Relaxed crystal structures

RbLiHgS2 (I-4m2), relaxed in r2SCAN:
{"group": "I-4m2", "cell": {"a": 4.202, "c": 13.848}, "sites": [["Rb", "2a", 0, 0, 0], ["Li", "2c", 0, 0.5, 0.25], ["Hg", "2d", 0, 0.5, 0.75], ["S", "4e", 0, 0, 0.3571]]}

LiInS2 (Pna21), relaxed in r2SCAN:
{"group": "Pna2_1", "cell": {"a": 6.934, "b": 8.095, "c": 6.527}, "sites": [["Li", "4a", 0.0852, 0.1242, 0], ["In", "4a", 0.0812, 0.6256, 0.0019], ["S", "4a", 0.081, 0.6279, 0.3818], ["S", "4a", 0.083, 0.1231, 0.3751]]}

Li2CdSiS4 (Pmn21), relaxed in r2SCAN:
{"group": "Pmn2_1", "cell": {"a": 7.662, "b": 6.801, "c": 6.342}, "sites": [["Li", "4b", 0.2457, 0.1702, 0], ["Cd", "2a", 0, 0.3554, 0.4998], ["Si", "2a", 0, 0.6756, 1.0006], ["S", "2a", 0, 0.3761, 0.903], ["S", "2a", 0, 0.6947, 0.3361], ["S", "4b", 0.223, 0.8282, 0.8825]]}

RbLiMgS2 (I-4m2), relaxed in r2SCAN:
{"group": "I-4m2", "cell": {"a": 4.134, "c": 13.667}, "sites": [["Rb", "2a", 0, 0, 0], ["Li", "2c", 0, 0.5, 0.25], ["Mg", "2d", 0, 0.5, 0.75], ["S", "4e", 0, 0, 0.3465]]}

Li2Mo3S4 (P1), relaxed in r2SCAN:
{"group": "P1", "cell": {"a": 6.693, "b": 6.683, "c": 6.708, "alpha": 95.39, "beta": 94.83, "gamma": 94.26}, "sites": [["Li", "1a", 0, 0, 0], ["Li", "1a", 0.016, 0.5705, 0.6543], ["Li", "1a", 0.417, 0.5805, 0.0427], ["Li", "1a", 0.9249, 0.5138, 0.1645], ["Mo", "1a", 0.2191, 0.0088, 0.5722], ["Mo", "1a", 0.3947, 0.1418, 0.2664], ["Mo", "1a", 0.4367, 0.3596, 0.6183], ["Mo", "1a", 0.529, 0.8331, 0.4402], ["Mo", "1a", 0.5701, 0.0516, 0.792], ["Mo", "1a", 0.745, 0.1822, 0.4846], ["S", "1a", 0.1091, 0.3084, 0.4054], ["S", "1a", 0.1958, 0.8069, 0.2391], ["S", "1a", 0.2715, 0.2232, 0.902], ["S", "1a", 0.361, 0.7273, 0.7354], ["S", "1a", 0.6059, 0.4666, 0.3224], ["S", "1a", 0.6909, 0.9699, 0.1584], ["S", "1a", 0.7645, 0.3829, 0.8206], ["S", "1a", 0.8548, 0.8845, 0.6497]]}

Li2Mo3S4 (P-1), relaxed in r2SCAN:
{"group": "P-1", "cell": {"a": 6.739, "b": 6.645, "c": 6.714, "alpha": 96.02, "beta": 95, "gamma": 91.32}, "sites": [["Li", "2i", 0.9411, 1.0409, 0.2835], ["Li", "1d", 0.5, 0, 0], ["Li", "1c", 0, 0.5, 0], ["Mo", "2i", 0.2394, 0.4192, 0.5421], ["Mo", "2i", 0.4122, 0.5493, 0.238], ["Mo", "2i", 0.5497, 0.2358, 0.4104], ["S", "2i", 0.1207, 0.7233, 0.3798], ["S", "2i", 0.3821, 0.1353, 0.7027], ["S", "2i", 0.7101, 0.3642, 0.1278], ["S", "2i", 0.2273, 0.2227, 0.2015]]}
